Relaxed surfaces of CoV3O9 (C2/c)

Miller indices refer to the conventional cell with roughly a = 13.7 Å, b = 6.8 Å, c = 9.8 Å, beta = 125.8°. A slab's termination, or an adsorbate's site, needn't be the most stable one. Unless it was free, the lattice is the bulk crystal's, which may come from another functional.

A (100) slab (4 Co, 36 O and 12 V atoms), relaxed in r2SCAN:
52
Lattice="6.8036 0 0 0 9.7112 0 0 0 25.6305" pbc="T T F"
O 5.836 4.99 7.3
O 0.896 9.673 7.406
O 0.184 7.291 8.417
O 6.528 2.797 8.473
Co 0.56 1.33 8.597
V 5.636 4.398 8.733
V 1.094 8.552 8.675
O 4.06 3.476 8.907
O 2.806 8.049 8.892
O 2.258 1.472 9.103
O 4.596 5.907 9.499
O 0.302 0.006 9.914
V 3.384 2.353 10.007
O 0.069 4.787 10.042
V 3.548 7.039 10.116
O 4.69 1.336 10.689
O 2.233 6.266 10.946
O 2.652 3.173 11.24
O 4.273 8.074 11.218
V 6.222 0.764 11.343
V 0.672 5.583 11.429
O 0.36 2.013 11.863
O 6.49 6.853 11.869
O 6.073 9.353 12.552
O 0.886 4.505 12.701
Co 1.748 2.859 12.848
Co 5.15 7.716 12.798
O 4.279 6.083 12.975
O 2.664 1.209 13.061
O 3.101 3.697 13.778
O 3.778 8.586 13.781
V 4.072 4.977 14.222
V 2.824 0.117 14.298
O 0.883 2.494 14.434
O 6.064 7.406 14.399
O 5.637 4.295 14.692
O 1.297 9.246 14.954
V 0.148 3.531 15.529
O 3.472 5.749 15.623
V 6.79 8.23 15.633
O 3.706 0.885 15.722
O 1.181 4.673 16.152
O 5.657 9.112 16.525
O 6.202 2.516 16.746
O 0.671 7.115 16.736
V 2.235 6.178 16.921
V 4.488 2.032 16.984
Co 3.957 9.249 17.026
O 3.155 7.762 17.154
O 3.581 3.291 17.258
O 4.278 0.894 18.235
O 2.415 5.596 18.36

A (100) slab with H2O added as an adsorbate (4 Co, 2 H, 37 O and 12 V atoms), relaxed in r2SCAN with the first 15 atoms held:
55
Lattice="6.8036 0 0 0 9.7112 0 0 0 25.6305" pbc="T T F"
O 5.854 4.982 6.05
O 0.853 9.632 6.172
O 6.57 2.81 7.238
O 0.18 7.263 7.234
Co 0.546 1.307 7.345
V 5.653 4.383 7.479
V 1.089 8.531 7.453
O 4.072 3.459 7.637
O 2.807 8.049 7.628
O 2.251 1.476 7.803
O 4.592 5.895 8.228
O 0.32 0.007 8.687
V 3.372 2.346 8.727
O 0.06 4.787 8.817
V 3.558 7.033 8.849
O 4.666 1.31 9.41
O 2.261 6.242 9.682
O 2.615 3.205 9.924
O 4.28 8.034 9.99
V 6.2 0.773 10.081
V 0.693 5.587 10.179
O 0.299 2.068 10.557
O 6.534 6.883 10.591
O 6.075 9.361 11.298
Co 1.718 2.856 11.535
O 0.872 4.524 11.467
O 2.58 1.168 11.562
Co 5.201 7.703 11.555
O 4.346 6.044 11.773
O 3.109 3.649 12.468
O 3.852 8.543 12.588
V 2.89 0.188 12.877
V 4.074 4.906 12.964
O 0.806 2.452 13.098
O 6.186 7.395 13.128
O 5.542 4.285 13.622
O 1.398 9.264 13.675
O 3.759 1.009 14.114
V 0.085 3.337 14.34
O 3.306 5.78 14.324
V 0.16 8.22 14.322
O 1.117 4.364 15.005
O 5.801 9.107 15.172
Co 4.06 9.335 15.25
O 0.969 7.11 15.435
O 6.203 2.267 15.608
V 2.582 6.439 15.735
O 3.546 7.763 16.061
O 3.967 0.664 16.648
V 5.033 2.042 16.895
O 4.116 3.349 17.052
H 3.137 4.582 17.136
O 2.675 5.474 17.149
O 5.894 1.794 18.418
H 5.854 2.469 19.103

A (100) slab with H2O added as an adsorbate (4 Co, 2 H, 37 O and 12 V atoms), relaxed in r2SCAN with the first 15 atoms held:
55
Lattice="6.8036 0 0 0 9.7112 0 0 0 25.6305" pbc="T T F"
O 5.854 4.982 6.05
O 0.853 9.632 6.172
O 6.57 2.81 7.238
O 0.18 7.263 7.234
Co 0.546 1.307 7.345
V 5.653 4.383 7.479
V 1.089 8.531 7.453
O 4.072 3.459 7.637
O 2.807 8.049 7.628
O 2.251 1.476 7.803
O 4.592 5.895 8.228
O 0.32 0.007 8.687
V 3.372 2.346 8.727
O 0.06 4.787 8.817
V 3.558 7.033 8.849
O 4.673 1.328 9.423
O 2.239 6.264 9.678
O 2.614 3.168 9.94
O 4.287 8.063 9.955
V 6.203 0.772 10.095
V 0.68 5.599 10.182
O 0.324 2.031 10.62
O 6.522 6.89 10.622
O 6.046 9.378 11.32
O 0.907 4.52 11.455
Co 5.152 7.718 11.544
Co 1.755 2.859 11.567
O 4.34 6.053 11.679
O 2.64 1.183 11.781
O 3.156 3.664 12.432
O 3.732 8.566 12.537
V 4.09 4.954 12.926
V 2.795 0.117 13.042
O 6.09 7.406 13.138
O 0.949 2.529 13.174
O 5.622 4.251 13.498
O 1.257 9.32 13.776
V 0.195 3.544 14.274
O 3.413 5.752 14.255
O 3.707 0.935 14.437
V 6.738 8.236 14.411
O 1.182 4.693 14.917
O 5.529 9.018 15.288
O 6.358 2.42 15.491
O 0.713 7.16 15.487
V 4.611 2.044 15.654
V 2.303 6.243 15.663
H 1.467 0.596 15.81
Co 3.795 9.343 15.823
O 3.78 3.364 15.897
O 3.305 7.693 15.888
O 2.012 0.155 16.483
O 4.371 0.999 16.974
O 2.463 5.59 17.078
H 2.19 0.816 17.17

A (100) slab with NH3 added as an adsorbate (4 Co, 3 H, 1 N, 36 O and 12 V atoms), relaxed in r2SCAN with the first 15 atoms held:
56
Lattice="6.8036 0 0 0 9.7112 0 0 0 25.6305" pbc="T T F"
O 5.854 4.982 6.05
O 0.853 9.632 6.172
O 6.57 2.81 7.238
O 0.18 7.263 7.234
Co 0.546 1.307 7.345
V 5.653 4.383 7.479
V 1.089 8.531 7.453
O 4.072 3.459 7.637
O 2.807 8.049 7.628
O 2.251 1.476 7.803
O 4.592 5.895 8.228
O 0.32 0.007 8.687
V 3.372 2.346 8.727
O 0.06 4.787 8.817
V 3.558 7.033 8.849
O 4.675 1.331 9.426
O 2.237 6.267 9.676
O 2.609 3.168 9.936
O 4.282 8.066 9.957
V 6.205 0.769 10.098
V 0.68 5.598 10.181
O 0.326 2.024 10.633
O 6.51 6.881 10.615
O 6.053 9.368 11.317
O 0.904 4.519 11.455
Co 5.152 7.716 11.544
Co 1.756 2.861 11.568
O 4.314 6.068 11.678
O 2.66 1.197 11.783
O 3.154 3.672 12.422
O 3.756 8.581 12.547
V 4.087 4.957 12.917
V 2.807 0.128 13.044
O 6.102 7.369 13.134
O 0.971 2.548 13.193
O 5.625 4.242 13.442
O 1.257 9.311 13.706
V 0.189 3.574 14.262
O 3.429 5.719 14.278
V 6.753 8.247 14.374
O 3.668 0.938 14.476
O 1.137 4.769 14.904
O 5.558 9.054 15.224
O 6.336 2.48 15.483
O 0.763 7.258 15.533
V 4.603 2.039 15.674
V 2.31 6.237 15.66
O 3.344 7.676 15.9
Co 3.798 9.341 15.857
H 1.543 0.744 16.011
O 3.739 3.332 15.954
N 2.06 0.082 16.587
H 1.49 8.957 16.702
O 4.454 0.983 16.995
O 2.455 5.59 17.081
H 2.223 0.518 17.491

A (100) slab (4 Co, 36 O and 12 V atoms), relaxed in r2SCAN with the first 15 atoms held:
52
Lattice="6.8036 0 0 0 9.7112 0 0 0 25.6305" pbc="T T F"
O 5.854 4.982 6.05
O 0.853 9.632 6.172
O 6.57 2.81 7.238
O 0.18 7.263 7.234
Co 0.546 1.307 7.345
V 5.653 4.383 7.479
V 1.089 8.531 7.453
O 4.072 3.459 7.637
O 2.807 8.049 7.628
O 2.251 1.476 7.803
O 4.592 5.895 8.228
O 0.32 0.007 8.687
V 3.372 2.346 8.727
O 0.06 4.787 8.817
V 3.558 7.033 8.849
O 4.676 1.328 9.418
O 2.239 6.27 9.681
O 4.299 8.068 9.941
O 2.625 3.164 9.952
V 6.206 0.773 10.093
V 0.683 5.594 10.183
O 0.328 2.032 10.617
O 6.519 6.876 10.63
O 6.056 9.37 11.311
O 0.908 4.518 11.456
Co 5.151 7.717 11.534
Co 1.748 2.859 11.579
O 4.302 6.069 11.68
O 2.642 1.194 11.776
O 3.135 3.674 12.474
O 3.749 8.568 12.502
V 4.081 4.969 12.933
V 2.808 0.108 13.018
O 0.909 2.511 13.18
O 6.044 7.411 13.153
O 5.643 4.301 13.434
O 1.283 9.253 13.698
V 0.156 3.542 14.269
O 3.449 5.755 14.303
O 3.719 0.883 14.424
V 6.779 8.233 14.381
O 1.176 4.682 14.903
O 5.645 9.1 15.293
O 6.198 2.514 15.477
O 0.683 7.131 15.477
V 2.257 6.199 15.65
V 4.478 2.054 15.678
Co 3.944 9.272 15.754
O 3.576 3.325 15.91
O 3.209 7.743 15.87
O 4.226 0.934 16.941
O 2.437 5.604 17.083
